Relaxed point defects in SbKY2Te2 (P-3m1)

Each is one defect in a periodic cell, named by the atoms that it adds and removes. Nearby atoms may have rearranged, and its site needn't be the most stable one. Unless it was free, the lattice is the bulk crystal's, which may come from another functional.

Sb in place of one K atom (K8Sb10Te18Y18, charge -2), relaxed in r2SCAN+rVV10:
54
Lattice="-13.276 0 0 -6.638 -11.4973 0 -6.638 3.8324 11.7061" pbc="T T T"
Sb -11.088 -11.479 0.002
Sb -15.457 -3.819 0.011
Sb -11.073 -3.818 0.005
Sb -6.635 -3.829 0.034
Y -6.629 -8.931 1.749
Y -13.265 -5.175 1.738
Y -11.015 -1.224 1.736
Y -15.478 -8.922 1.79
Y -11.075 -8.924 1.792
Y -8.871 -5.103 1.775
Y -4.405 -5.105 1.773
Y -6.639 -1.279 1.792
Y -2.241 -1.238 1.756
Te -13.247 -2.566 3.315
Te -17.719 -10.166 3.445
Te -8.83 -10.161 3.409
Te -13.284 -10.228 3.539
Te -15.489 -6.375 3.533
Te -11.069 -6.387 3.542
Te -6.641 -6.361 3.488
Te -8.873 -2.545 3.505
Te -4.416 -2.55 3.505
K -6.64 -3.81 5.839
Sb -13.408 -1.105 5.762
K -17.53 0.009 5.824
K -9.02 -0.001 5.849
K -22.063 -7.744 5.852
K -17.751 -7.73 5.851
K -13.281 -7.679 5.874
K -15.466 -3.83 5.865
K -11.121 -3.788 5.878
Te -22.125 -5.095 8.169
Te -17.686 -5.096 8.169
Te -13.271 -5.128 8.212
Te -19.906 -1.24 8.155
Te -13.261 2.535 8.225
Te -17.688 2.559 8.204
Te -8.852 2.553 8.205
Te -15.483 -1.212 8.287
Te -11.078 -1.247 8.306
Y -24.334 -6.381 9.922
Y -19.905 -6.387 9.892
Y -15.498 -6.38 9.926
Y -13.275 -2.553 9.945
Y -22.111 -2.534 9.916
Y -17.71 -2.543 9.92
Y -19.909 1.288 9.927
Y -15.477 1.302 9.955
Y -11.068 1.286 9.951
Sb -22.091 -7.625 11.699
Sb -13.273 -7.641 11.674
Sb -19.914 -3.838 11.669
Sb -15.515 -3.817 11.684
Sb -11.044 -3.819 11.687

Sb in place of one K atom (K8Sb10Te18Y18, charge +1, atomic moments summing to 0.5 μB), relaxed in r2SCAN+rVV10:
54
Lattice="-13.276 0 0 -6.638 -11.4973 0 -6.638 3.8324 11.7061" pbc="T T T"
Sb -15.492 -11.486 0.003
Sb -17.701 -7.705 0.042
Sb -15.468 -3.845 0.042
Sb -11.076 -3.849 0.009
Sb -6.642 -3.841 0.011
Sb -0.018 -0.009 0.013
Y -15.405 -8.907 1.726
Y -13.262 -5.204 1.74
Y -11.048 -1.299 1.734
Y -2.3 -1.239 1.745
Y -11.087 -8.937 1.791
Y -6.734 -8.92 1.753
Y -8.852 -5.11 1.802
Y -4.436 -5.121 1.801
Y -6.653 -1.288 1.795
Te -13.309 -10.224 3.51
Te -8.9 -10.223 3.472
Te -15.474 -6.399 3.503
Te -11.079 -6.377 3.516
Te -6.65 -6.407 3.51
Te -4.439 -2.561 3.506
Te -8.888 -2.545 3.505
Te -17.819 -10.273 3.599
Te -13.316 -2.425 3.589
Sb -12.881 -0.207 5.436
K -6.661 -3.839 5.847
K -22.118 -7.731 5.856
K -13.268 -7.678 5.872
K -17.699 -7.646 5.877
K -15.518 -3.837 5.876
K -11.069 -3.815 5.886
K -17.674 -0.001 5.853
K -8.852 -0.022 5.887
Te -13.258 2.461 8.145
Te -22.139 -5.133 8.2
Te -17.714 -5.116 8.2
Te -13.283 -5.109 8.208
Te -19.914 -1.288 8.205
Te -15.432 -1.252 8.162
Te -17.703 2.537 8.22
Te -8.853 2.54 8.212
Te -11.026 -1.291 8.268
Y -24.355 -6.4 9.915
Y -19.92 -6.431 9.86
Y -15.495 -6.396 9.902
Y -22.115 -2.579 9.925
Y -13.279 -2.554 9.919
Y -17.669 -2.539 9.855
Y -19.922 1.273 9.921
Y -15.476 1.265 9.905
Y -11.059 1.268 9.935
Sb -17.743 -7.653 11.685
Sb -19.888 -3.855 11.673
Sb -15.519 -3.822 11.689

Sb in place of one K atom (K8Sb10Te18Y18, charge -1, atomic moments summing to 0.5 μB), relaxed in r2SCAN+rVV10:
54
Lattice="-13.276 0 0 -6.638 -11.4973 0 -6.638 3.8324 11.7061" pbc="T T T"
Sb -15.47 -3.826 0.008
Sb -11.064 -3.824 0.001
Sb -6.623 -3.823 0.006
Y -11.014 -1.239 1.738
Y -15.493 -8.94 1.798
Y -11.048 -8.919 1.789
Y -6.626 -8.942 1.774
Y -13.265 -5.162 1.754
Y -8.848 -5.1 1.768
Y -4.414 -5.103 1.776
Y -6.625 -1.275 1.788
Y -2.225 -1.239 1.752
Te -8.838 -10.196 3.444
Te -13.229 -2.55 3.36
Te -17.717 -10.208 3.463
Te -13.262 -10.215 3.508
Te -15.491 -6.391 3.505
Te -11.047 -6.365 3.524
Te -6.635 -6.37 3.488
Te -8.852 -2.54 3.494
Te -4.407 -2.546 3.496
K -17.745 -7.745 5.847
K -13.263 -7.67 5.85
K -6.638 -3.822 5.843
K -17.591 0 5.833
K -8.926 0.024 5.833
K -22.062 -7.738 5.85
K -15.519 -3.908 5.856
K -11.11 -3.759 5.863
Sb -13.667 -1.048 5.878
Te -22.131 -5.098 8.178
Te -17.698 -5.11 8.193
Te -13.271 -5.118 8.193
Te -19.902 -1.253 8.172
Te -11.033 -1.227 8.241
Te -13.252 2.545 8.218
Te -17.684 2.562 8.196
Te -8.833 2.568 8.205
Te -15.53 -1.223 8.321
Y -24.336 -6.376 9.906
Y -19.91 -6.391 9.896
Y -15.482 -6.37 9.919
Y -17.737 -2.563 9.943
Y -22.109 -2.543 9.911
Y -13.25 -2.542 9.899
Y -19.899 1.286 9.92
Y -15.474 1.331 9.948
Y -11.061 1.303 9.928
Sb -22.103 -7.63 11.702
Sb -17.709 -7.639 11.702
Sb -13.265 -7.645 11.683
Sb -19.919 -3.846 11.691
Sb -15.483 -3.808 11.688
Sb -11.048 -3.818 11.685

K in place of one Te atom (K10Sb9Te17Y18, charge +1), relaxed in r2SCAN+rVV10:
54
Lattice="-13.276 0 0 -6.638 -11.4973 0 -6.638 3.8324 11.7061" pbc="T T T"
Sb -13.307 -7.685 0.013
Sb -8.808 -7.693 0.026
Y -11.065 -1.302 1.59
Y -15.525 -8.939 1.684
Y -6.589 -8.949 1.708
Y -11.065 -8.944 1.776
Y -13.278 -5.094 1.783
Y -8.843 -5.096 1.794
Y -4.43 -5.09 1.759
Y -6.648 -1.262 1.759
Y -2.219 -1.265 1.758
Te -13.348 -10.205 3.489
Te -8.795 -10.211 3.491
Te -15.507 -6.421 3.467
Te -11.065 -6.381 3.478
Te -6.619 -6.419 3.474
Te -4.433 -2.536 3.491
Te -13.214 -2.446 3.486
Te -8.925 -2.448 3.491
K -11.023 0.743 4.74
K -13.264 -7.641 5.83
K -8.855 -7.647 5.829
K -11.07 -3.873 5.836
K -15.474 -3.835 5.81
K -6.652 -3.834 5.815
K -4.426 0.023 5.828
K -17.696 -7.38 5.912
K -13.716 -0.178 6.038
K -8.384 -0.19 6.06
Te -11.059 -1.237 8.081
Te -13.248 2.537 8.113
Te -8.866 2.534 8.114
Te -22.113 -5.095 8.176
Te -17.699 -5.056 8.21
Te -13.285 -5.097 8.181
Te -17.698 2.551 8.169
Te -19.792 -1.358 8.302
Te -15.586 -1.344 8.285
Y -24.337 -6.377 9.868
Y -19.903 -6.391 9.879
Y -15.496 -6.393 9.88
Y -22.127 -2.545 9.885
Y -13.272 -2.545 9.89
Y -19.915 1.279 9.878
Y -15.482 1.285 9.877
Y -11.059 1.285 9.885
Y -17.683 -2.624 10.03
Sb -22.113 -7.656 11.644
Sb -13.298 -7.662 11.645
Sb -17.703 -7.659 11.685
Sb -11.065 -3.804 11.653
Sb -17.694 -0.006 11.681
Sb -13.284 0.006 11.68
Sb -8.847 0.005 11.684

K in place of one Te atom (K10Sb9Te17Y18, charge +3), relaxed in r2SCAN+rVV10:
54
Lattice="-13.276 0 0 -6.638 -11.4973 0 -6.638 3.8324 11.7061" pbc="T T T"
Sb -11.061 -11.474 0.026
Sb -15.471 -3.843 0.029
Sb -6.652 -3.841 0.028
Sb -15.538 -11.465 0.081
Sb -17.699 -7.72 0.084
Sb -13.237 0.023 0.068
Y -15.183 -8.76 1.508
Y -6.938 -8.768 1.51
Y -11.067 -1.626 1.503
Y -11.059 -8.945 1.83
Y -13.284 -5.099 1.839
Y -8.841 -5.102 1.839
Y -4.427 -5.102 1.802
Y -6.635 -1.276 1.799
Y -2.22 -1.278 1.801
K -17.676 -10.225 3.549
Te -13.395 -10.186 3.506
Te -8.728 -10.189 3.505
Te -15.527 -6.504 3.509
Te -6.607 -6.503 3.504
Te -11.064 -6.382 3.514
Te -8.943 -2.457 3.501
Te -4.429 -2.55 3.525
Te -13.189 -2.45 3.507
K -15.457 -3.845 5.822
K -6.671 -3.847 5.823
K -4.422 0.037 5.823
K -8.877 -7.651 5.885
K -13.249 -7.648 5.886
K -11.064 -3.86 5.886
K -17.702 -7.508 5.996
K -13.409 -0.073 5.996
K -8.711 -0.076 5.997
Te -22.114 -5.105 8.225
Te -17.701 -5.123 8.195
Te -13.286 -5.1 8.223
Te -19.922 -1.274 8.197
Te -15.469 -1.269 8.2
Te -11.059 -1.262 8.21
Te -17.697 2.538 8.226
Te -13.261 2.546 8.212
Te -8.86 2.544 8.208
Y -17.691 -2.554 9.737
Y -24.341 -6.386 9.906
Y -19.901 -6.397 9.9
Y -15.492 -6.397 9.9
Y -22.128 -2.539 9.899
Y -13.264 -2.539 9.901
Y -19.926 1.279 9.903
Y -15.469 1.281 9.903
Y -11.06 1.28 9.969
Sb -15.621 -3.751 11.62
Sb -19.772 -3.748 11.619
Sb -17.7 -0.165 11.618

K in place of one Te atom (K10Sb9Te17Y18, charge +2, atomic moments summing to 0.4 μB), relaxed in r2SCAN+rVV10:
54
Lattice="-13.276 0 0 -6.638 -11.4973 0 -6.638 3.8324 11.7061" pbc="T T T"
Sb -13.265 -7.659 0.003
Sb -8.851 -7.666 0.009
Y -11.069 -1.414 1.52
Y -15.433 -8.878 1.631
Y -6.683 -8.895 1.652
Y -11.065 -8.95 1.811
Y -13.284 -5.091 1.808
Y -8.842 -5.093 1.814
Y -4.429 -5.088 1.774
Y -6.649 -1.258 1.774
Y -2.213 -1.261 1.775
Te -13.388 -10.197 3.501
Te -8.763 -10.201 3.5
Te -15.52 -6.435 3.481
Te -11.064 -6.377 3.488
Te -6.617 -6.437 3.478
Te -4.433 -2.534 3.49
Te -13.195 -2.424 3.496
Te -8.945 -2.424 3.495
K -10.989 0.646 4.608
K -13.261 -7.637 5.847
K -8.864 -7.64 5.848
K -15.477 -3.832 5.809
K -6.652 -3.838 5.812
K -4.426 0.022 5.822
K -17.703 -7.435 5.921
K -11.067 -3.867 5.852
K -13.666 -0.142 6.046
K -8.417 -0.168 6.077
Te -11.057 -1.224 8.094
Te -13.254 2.54 8.141
Te -8.863 2.536 8.139
Te -22.108 -5.091 8.186
Te -17.699 -5.085 8.205
Te -13.298 -5.088 8.187
Te -17.699 2.537 8.179
Te -19.804 -1.347 8.287
Te -15.57 -1.331 8.268
Y -24.341 -6.38 9.851
Y -19.899 -6.391 9.878
Y -15.5 -6.394 9.88
Y -22.132 -2.533 9.88
Y -13.266 -2.533 9.882
Y -19.921 1.275 9.881
Y -15.475 1.279 9.877
Y -11.059 1.288 9.907
Y -17.68 -2.625 9.96
Sb -17.705 -7.651 11.702
Sb -13.281 -7.652 11.665
Sb -22.132 -7.647 11.671
Sb -11.066 -3.82 11.672
Sb -17.7 -0.068 11.662
Sb -13.285 0.01 11.697
Sb -8.844 0.007 11.699

K in place of one Sb atom (K10Sb8Te18Y18, charge +3, atomic moments summing to 0.6 μB), relaxed in r2SCAN+rVV10:
54
Lattice="-13.276 0 0 -6.638 -11.4973 0 -6.638 3.8324 11.7061" pbc="T T T"
Sb -15.53 -11.495 0
K -6.634 -11.48 0.005
Sb -17.723 -7.716 0.003
Sb -8.823 -7.717 0.003
Sb -6.637 -3.838 0.009
Y -15.461 -8.929 1.802
Y -11.086 -8.934 1.796
Y -13.277 -5.129 1.793
Y -8.865 -5.119 1.763
Y -4.409 -5.117 1.763
Y -6.637 -1.265 1.765
Y -6.629 -8.599 1.997
Y -10.762 -1.439 1.985
Y -2.507 -1.446 1.98
Te -17.774 -10.258 3.372
Te -8.759 -10.264 3.354
Te -13.269 -2.45 3.352
Te -13.273 -10.233 3.512
Te -15.494 -6.377 3.51
Te -11.059 -6.383 3.505
Te -6.635 -6.244 3.616
Te -8.729 -2.625 3.61
Te -4.54 -2.621 3.611
K -13.276 -7.671 5.85
K -17.659 -7.73 5.855
K -8.891 -7.733 5.853
K -15.394 -3.831 5.853
K -11.154 -3.836 5.851
K -6.634 -3.827 5.854
K -13.271 0.002 5.855
K -17.656 0.067 5.852
K -8.888 0.063 5.851
Te -22.006 -5.042 8.091
Te -17.819 -5.04 8.094
Te -19.911 -1.416 8.095
Te -15.488 -1.284 8.199
Te -11.053 -1.291 8.195
Te -13.274 2.564 8.194
Te -17.786 2.597 8.349
Te -8.774 2.59 8.33
Te -13.274 -5.222 8.356
Y -24.035 -6.222 9.722
Y -15.787 -6.231 9.717
Y -19.918 0.941 9.717
Y -19.911 -6.401 9.939
Y -22.137 -2.548 9.942
Y -17.682 -2.547 9.943
Y -13.271 -2.54 9.912
Y -15.461 1.266 9.909
Y -11.085 1.261 9.903
Sb -19.91 -3.83 11.697
Sb -17.724 0.047 11.704
Sb -8.825 0.048 11.703
Sb -11.018 3.828 11.704

K in place of one Y atom (K10Sb9Te18Y17, charge -2), relaxed in r2SCAN+rVV10:
54
Lattice="-13.276 0 0 -6.638 -11.4973 0 -6.638 3.8324 11.7061" pbc="T T T"
Y -15.531 -8.955 1.793
Y -11.027 -8.956 1.791
Y -13.281 -5.109 1.75
Y -8.826 -5.135 1.789
Y -4.459 -5.137 1.79
Y -6.641 -1.279 1.782
Y -11.074 -1.24 1.789
Y -2.206 -1.235 1.788
K -19.915 -8.942 1.963
Te -13.28 -10.215 3.474
Te -15.48 -6.376 3.494
Te -11.079 -6.377 3.492
Te -13.28 -2.565 3.492
Te -8.855 -2.55 3.476
Te -4.426 -2.551 3.475
Te -6.641 -6.154 3.627
Te -10.87 1.164 3.629
Te -2.409 1.166 3.629
K -17.721 -7.673 5.802
K -13.276 -7.679 5.837
K -8.832 -7.674 5.801
K -15.5 -3.821 5.836
K -11.051 -3.822 5.834
K -13.278 0.022 5.802
K -6.637 -3.743 5.897
K -8.773 -0.041 5.895
K -4.501 -0.041 5.895
Te -22.132 -5.126 8.179
Te -17.691 -5.125 8.18
Te -13.271 -5.109 8.182
Te -19.909 -1.277 8.217
Te -15.472 -1.275 8.182
Te -11.078 -1.272 8.177
Te -17.689 2.57 8.179
Te -13.274 2.555 8.186
Te -8.863 2.569 8.177
Y -19.914 -6.377 9.901
Y -15.463 -6.373 9.95
Y -22.134 -2.559 9.913
Y -17.692 -2.561 9.915
Y -19.915 1.288 9.912
Y -15.495 1.275 9.902
Y -11.056 1.273 9.903
Y -24.363 -6.372 9.953
Y -13.275 -2.583 9.954
Sb -22.121 -7.665 11.682
Sb -17.709 -7.667 11.681
Sb -19.914 -3.842 11.701
Sb -15.543 -3.797 11.66
Sb -11.007 -3.797 11.657
Sb -17.693 0.007 11.698
Sb -13.277 0.007 11.681
Sb -8.862 0.008 11.699
Sb -19.912 3.766 11.658

Y in place of one Te atom (K9Sb9Te17Y19, charge +1, atomic moments summing to 1.4 μB), relaxed in r2SCAN+rVV10:
54
Lattice="-13.276 0 0 -6.638 -11.4973 0 -6.638 3.8324 11.7061" pbc="T T T"
Sb -15.48 -3.888 0.024
Sb -6.642 -3.885 0.034
Sb -4.428 -0.034 0.019
Sb -11.065 -3.767 0.052
Sb -17.699 -7.817 0.194
Y -15.105 -9.017 1.515
Y -7.014 -9.016 1.513
Y -11.065 -8.956 1.803
Y -13.254 -5.136 1.797
Y -8.875 -5.126 1.809
Y -4.418 -5.096 1.781
Y -6.627 -1.327 1.814
Y -2.227 -1.332 1.815
Y -11.062 -1.238 1.811
Y -17.691 -8.716 3.321
Te -13.259 -10.278 3.545
Te -8.866 -10.277 3.54
Te -6.613 -6.554 3.519
Te -15.511 -6.539 3.528
Te -11.065 -6.411 3.539
Te -13.25 -2.56 3.52
Te -8.882 -2.562 3.522
Te -4.431 -2.626 3.55
K -13.185 0 5.821
K -8.942 0.006 5.827
K -22.148 -7.724 5.89
K -13.248 -7.721 5.894
K -15.437 -3.861 5.862
K -11.069 -3.869 5.885
K -6.687 -3.862 5.862
K -17.695 -0.049 5.877
K -17.687 -7.435 6.278
Te -22.136 -5.153 8.234
Te -13.263 -5.152 8.244
Te -19.988 -1.278 8.167
Te -15.4 -1.277 8.165
Te -11.06 -1.329 8.25
Te -17.696 2.505 8.224
Te -13.257 2.513 8.208
Te -8.855 2.513 8.224
Te -17.703 -4.988 8.261
Y -17.697 -2.392 9.845
Y -19.896 -6.421 9.918
Y -15.523 -6.421 9.906
Y -22.134 -2.593 9.938
Y -13.261 -2.589 9.941
Y -19.92 1.244 9.915
Y -15.476 1.244 9.917
Y -24.333 -6.45 9.954
Y -11.066 1.238 9.953
Sb -19.768 -3.763 11.614
Sb -15.624 -3.761 11.623
Sb -19.95 3.749 11.692
Sb -15.458 3.749 11.695

Y in place of one Te atom (K9Sb9Te17Y19, charge +3, atomic moments summing to 1.2 μB), loosely relaxed in r2SCAN+rVV10:
54
Lattice="-13.276 0 0 -6.638 -11.4973 0 -6.638 3.8324 11.7061" pbc="T T T"
Sb -15.487 -3.838 0.066
Sb -6.639 -3.835 0.063
Sb -4.432 0.009 0.057
Sb -17.697 -7.787 0.227
Sb -8.919 0.041 0.183
Sb -13.185 0.059 0.214
Y -14.996 -8.595 1.633
Y -7.086 -8.684 1.727
Y -11.124 -1.867 1.651
Y -11.058 -8.936 1.836
Y -13.285 -5.1 1.852
Y -8.838 -5.103 1.864
Y -4.431 -5.089 1.871
Y -6.614 -1.288 1.865
Y -2.235 -1.277 1.861
Y -17.558 -10.273 2.158
Te -11.067 -6.377 3.536
Te -13.328 -10.193 3.557
Te -8.877 -10.217 3.586
Te -15.485 -6.387 3.583
Te -6.648 -6.38 3.592
Te -13.286 -2.551 3.585
Te -4.433 -2.552 3.587
Te -8.906 -2.503 3.56
K -22.156 -7.653 5.924
K -17.696 -7.719 5.885
K -13.246 -7.646 5.931
K -11.07 -3.86 5.927
K -15.472 -3.84 5.901
K -6.68 -3.827 5.896
K -13.225 0.038 5.861
K -8.891 0.041 5.92
K -4.445 0.032 5.891
Te -17.701 -5.213 8.165
Te -19.99 -1.233 8.184
Te -15.392 -1.225 8.163
Te -22.122 -5.105 8.283
Te -13.28 -5.1 8.281
Te -11.068 -1.281 8.269
Te -17.694 2.539 8.288
Te -13.278 2.552 8.258
Te -8.841 2.567 8.277
Y -17.67 -2.563 9.615
Y -24.346 -6.385 9.904
Y -19.889 -6.405 9.924
Y -22.138 -2.528 9.938
Y -15.457 1.265 9.937
Y -15.487 -6.393 9.962
Y -13.267 -2.537 9.951
Y -19.933 1.286 9.958
Y -11.06 1.281 9.986
Sb -19.717 -3.715 11.569
Sb -15.65 -3.73 11.604
Sb -17.699 -0.235 11.575

Y in place of one Te atom (K9Sb9Te17Y19, charge +5), loosely relaxed in r2SCAN+rVV10:
54
Lattice="-13.276 0 0 -6.638 -11.4973 0 -6.638 3.8324 11.7061" pbc="T T T"
Sb -15.478 -3.843 0.079
Sb -6.644 -3.836 0.085
Sb -4.424 0.02 0.073
Sb -17.702 -7.775 0.233
Sb -13.197 0.052 0.21
Sb -8.936 0.051 0.219
Y -11.071 -1.928 1.642
Y -14.935 -8.622 1.668
Y -7.199 -8.612 1.67
Y -17.703 -10.229 1.811
Y -11.058 -8.946 1.87
Y -13.292 -5.101 1.887
Y -8.835 -5.097 1.888
Y -4.425 -5.059 1.891
Y -6.593 -1.294 1.884
Y -2.26 -1.3 1.881
Te -11.062 -6.377 3.547
Te -13.31 -10.207 3.585
Te -8.802 -10.214 3.578
Te -15.512 -6.433 3.595
Te -6.62 -6.428 3.588
Te -13.24 -2.495 3.577
Te -8.896 -2.494 3.572
Te -4.424 -2.55 3.609
K -22.162 -7.651 5.941
K -17.706 -7.698 5.947
K -13.237 -7.641 5.949
K -11.064 -3.859 5.94
K -15.449 -3.845 5.891
K -6.676 -3.84 5.887
K -17.694 0.04 5.895
K -13.261 0.014 5.942
K -8.864 0.025 5.941
Te -17.699 -5.202 8.157
Te -19.985 -1.232 8.161
Te -15.41 -1.234 8.171
Te -22.101 -5.096 8.294
Te -13.293 -5.087 8.305
Te -11.058 -1.278 8.283
Te -17.694 2.521 8.31
Te -13.282 2.552 8.285
Te -8.838 2.558 8.286
Y -17.698 -2.561 9.593
Y -24.333 -6.386 9.839
Y -19.863 -6.393 9.916
Y -15.525 -6.391 9.925
Y -22.103 -2.506 9.917
Y -13.283 -2.502 9.929
Y -19.941 1.245 9.931
Y -15.451 1.243 9.934
Y -11.06 1.281 10
Sb -19.714 -3.715 11.576
Sb -15.689 -3.705 11.578
Sb -17.699 -0.259 11.58

Y in place of one Te atom (K9Sb9Te17Y19, charge -1), relaxed in r2SCAN+rVV10:
54
Lattice="-13.276 0 0 -6.638 -11.4973 0 -6.638 3.8324 11.7061" pbc="T T T"
Sb -15.504 -3.824 0.041
Sb -6.613 -3.819 0.042
Sb -4.428 -0.016 0.043
Sb -17.703 -7.76 0.18
Sb -13.217 0.045 0.165
Sb -8.923 0.037 0.17
Y -11.047 -1.831 1.638
Y -15.105 -8.656 1.717
Y -7.031 -8.622 1.704
Y -11.047 -8.949 1.763
Y -13.261 -5.081 1.779
Y -8.844 -5.095 1.791
Y -4.413 -5.094 1.833
Y -6.631 -1.257 1.83
Y -2.21 -1.261 1.822
Y -17.761 -10.376 2.232
Te -11.065 -6.391 3.501
Te -13.254 -10.202 3.577
Te -8.848 -10.204 3.575
Te -15.463 -6.319 3.588
Te -6.657 -6.311 3.593
Te -13.274 -2.551 3.566
Te -8.855 -2.564 3.57
Te -4.428 -2.541 3.562
K -17.691 -7.731 5.802
K -22.142 -7.641 5.901
K -13.252 -7.641 5.905
K -11.064 -3.865 5.898
K -19.933 -3.811 5.901
K -15.47 -3.816 5.899
K -17.693 0.022 5.886
K -13.237 0.023 5.874
K -8.885 0.037 5.853
Te -17.702 -5.233 8.126
Te -11.051 -1.285 8.234
Te -19.991 -1.236 8.169
Te -15.404 -1.236 8.173
Te -13.264 2.563 8.224
Te -8.843 2.56 8.229
Te -22.13 -5.107 8.272
Te -13.267 -5.105 8.27
Te -17.695 2.558 8.26
Y -17.703 -2.589 9.681
Y -24.346 -6.4 9.968
Y -19.914 -6.409 9.976
Y -15.497 -6.405 9.973
Y -22.144 -2.544 9.978
Y -13.259 -2.541 9.974
Y -19.934 1.286 9.97
Y -15.465 1.285 9.965
Y -11.062 1.278 9.971
Sb -17.695 -0.207 11.529
Sb -19.766 -3.756 11.603
Sb -15.637 -3.751 11.578

Y in place of one Te atom (K9Sb9Te17Y19, charge +2, atomic moments summing to 0.9 μB), loosely relaxed in r2SCAN+rVV10:
54
Lattice="-13.276 0 0 -6.638 -11.4973 0 -6.638 3.8324 11.7061" pbc="T T T"
Sb -15.476 -3.888 0.031
Sb -6.641 -3.884 0.032
Sb -13.299 -0.084 0
Sb -8.832 -0.078 0
Sb -4.429 -0.035 0.015
Sb -11.062 -3.778 0.05
Sb -17.701 -7.822 0.206
Y -15.087 -9.005 1.491
Y -7.035 -9.015 1.503
Y -11.063 -8.965 1.804
Y -13.245 -5.117 1.802
Y -8.873 -5.113 1.813
Y -4.422 -5.096 1.767
Y -11.066 -1.259 1.824
Y -6.624 -1.329 1.824
Y -2.238 -1.333 1.82
Y -17.696 -8.692 3.339
Te -13.266 -10.268 3.534
Te -8.865 -10.273 3.539
Te -15.512 -6.558 3.543
Te -6.607 -6.56 3.536
Te -11.06 -6.414 3.523
Te -13.26 -2.568 3.524
Te -8.88 -2.565 3.521
Te -4.433 -2.635 3.552
K -13.188 -0.006 5.818
K -8.933 -0.005 5.827
K -22.157 -7.721 5.896
K -13.233 -7.719 5.899
K -15.442 -3.86 5.87
K -11.069 -3.876 5.887
K -6.69 -3.875 5.858
K -17.701 -0.043 5.868
K -17.687 -7.426 6.295
Te -13.266 -5.15 8.244
Te -22.136 -5.149 8.239
Te -19.99 -1.277 8.164
Te -15.4 -1.269 8.165
Te -11.061 -1.327 8.25
Te -17.695 2.504 8.232
Te -13.261 2.51 8.214
Te -8.853 2.508 8.217
Te -17.705 -4.988 8.283
Y -17.689 -2.384 9.819
Y -24.338 -6.444 9.945
Y -19.888 -6.428 9.892
Y -15.514 -6.427 9.899
Y -22.135 -2.588 9.929
Y -13.258 -2.592 9.938
Y -19.921 1.243 9.907
Y -15.471 1.244 9.907
Y -11.059 1.234 9.951
Sb -19.767 -3.752 11.61
Sb -15.63 -3.755 11.617

Y in place of one Te atom (K9Sb9Te17Y19, charge +4, atomic moments summing to 0.4 μB), loosely relaxed in r2SCAN+rVV10:
54
Lattice="-13.276 0 0 -6.638 -11.4973 0 -6.638 3.8324 11.7061" pbc="T T T"
Sb -15.484 -3.841 0.069
Sb -6.636 -3.834 0.073
Sb -4.427 0.013 0.063
Sb -17.697 -7.766 0.231
Sb -13.205 0.049 0.207
Sb -8.923 0.052 0.216
Y -14.952 -8.625 1.721
Y -7.167 -8.626 1.732
Y -11.066 -1.905 1.698
Y -17.698 -10.23 1.88
Y -11.068 -8.943 1.855
Y -13.291 -5.109 1.869
Y -8.834 -5.098 1.876
Y -4.424 -5.063 1.89
Y -6.596 -1.294 1.883
Y -2.26 -1.298 1.876
Te -11.062 -6.378 3.542
Te -13.269 -10.217 3.588
Te -8.859 -10.219 3.582
Te -15.49 -6.383 3.595
Te -6.639 -6.382 3.592
Te -4.425 -2.55 3.604
Te -13.275 -2.54 3.576
Te -8.863 -2.536 3.575
K -17.699 -7.76 5.871
K -22.156 -7.654 5.933
K -13.245 -7.647 5.937
K -11.064 -3.855 5.93
K -19.939 -3.83 5.899
K -15.463 -3.835 5.902
K -17.699 0.024 5.903
K -13.194 0.051 5.866
K -8.928 0.057 5.872
Te -17.7 -5.214 8.155
Te -19.995 -1.227 8.165
Te -15.4 -1.225 8.168
Te -22.108 -5.099 8.29
Te -13.289 -5.093 8.297
Te -11.059 -1.282 8.278
Te -17.695 2.526 8.302
Te -13.282 2.559 8.275
Te -8.838 2.561 8.275
Y -17.695 -2.564 9.618
Y -24.334 -6.386 9.863
Y -19.873 -6.397 9.925
Y -15.518 -6.4 9.932
Y -22.114 -2.511 9.925
Y -13.274 -2.51 9.934
Y -19.946 1.26 9.936
Y -15.449 1.257 9.939
Y -11.059 1.283 9.988
Sb -19.739 -3.73 11.587
Sb -15.662 -3.725 11.596
Sb -17.701 -0.228 11.59

Y in place of one Sb atom (K9Sb8Te18Y19, charge +2, atomic moments summing to 1.4 μB), relaxed in r2SCAN+rVV10:
54
Lattice="-13.276 0 0 -6.638 -11.4973 0 -6.638 3.8324 11.7061" pbc="T T T"
Y -13.211 0.08 0.979
Y -11.082 -8.941 1.742
Y -13.281 -5.126 1.738
Y -15.471 -8.938 1.752
Y -8.862 -5.116 1.768
Y -4.418 -5.114 1.771
Y -6.638 -1.278 1.776
Y -10.617 -1.549 1.934
Y -2.631 -1.519 1.871
Y -6.645 -8.395 1.987
Te -8.706 -10.297 3.238
Te -13.275 -2.372 3.211
Te -17.821 -10.284 3.272
Te -13.274 -10.22 3.482
Te -15.481 -6.389 3.479
Te -11.081 -6.395 3.473
Te -6.638 -6.111 3.712
Te -8.635 -2.68 3.686
Te -4.6 -2.66 3.651
K -17.666 -7.716 5.825
K -13.281 -7.677 5.841
K -8.887 -7.723 5.812
K -15.417 -3.832 5.809
K -11.136 -3.836 5.806
K -13.276 -0.001 5.817
K -8.88 0.049 5.823
K -4.389 0.047 5.813
K -19.875 -3.79 6.08
Te -22.124 -5.117 8.151
Te -17.68 -5.132 8.189
Te -13.28 -5.149 8.228
Te -15.487 -1.291 8.153
Te -11.063 -1.296 8.152
Te -19.914 -1.239 8.208
Te -17.732 2.554 8.227
Te -13.281 2.554 8.151
Te -8.827 2.556 8.229
Y -24.246 -6.345 9.8
Y -19.917 -6.39 9.873
Y -15.553 -6.368 9.851
Y -22.131 -2.562 9.877
Y -17.688 -2.556 9.887
Y -13.277 -2.543 9.877
Y -19.918 1.224 9.889
Y -15.466 1.256 9.87
Y -11.094 1.253 9.862
Sb -22.138 -7.675 11.671
Sb -17.73 -7.675 11.662
Sb -11.088 -3.863 11.684
Sb -19.916 -3.835 11.655
Sb -15.468 -3.847 11.687
Sb -17.684 -0.012 11.675
Sb -13.28 -0.012 11.699
Sb -8.876 -0.027 11.663
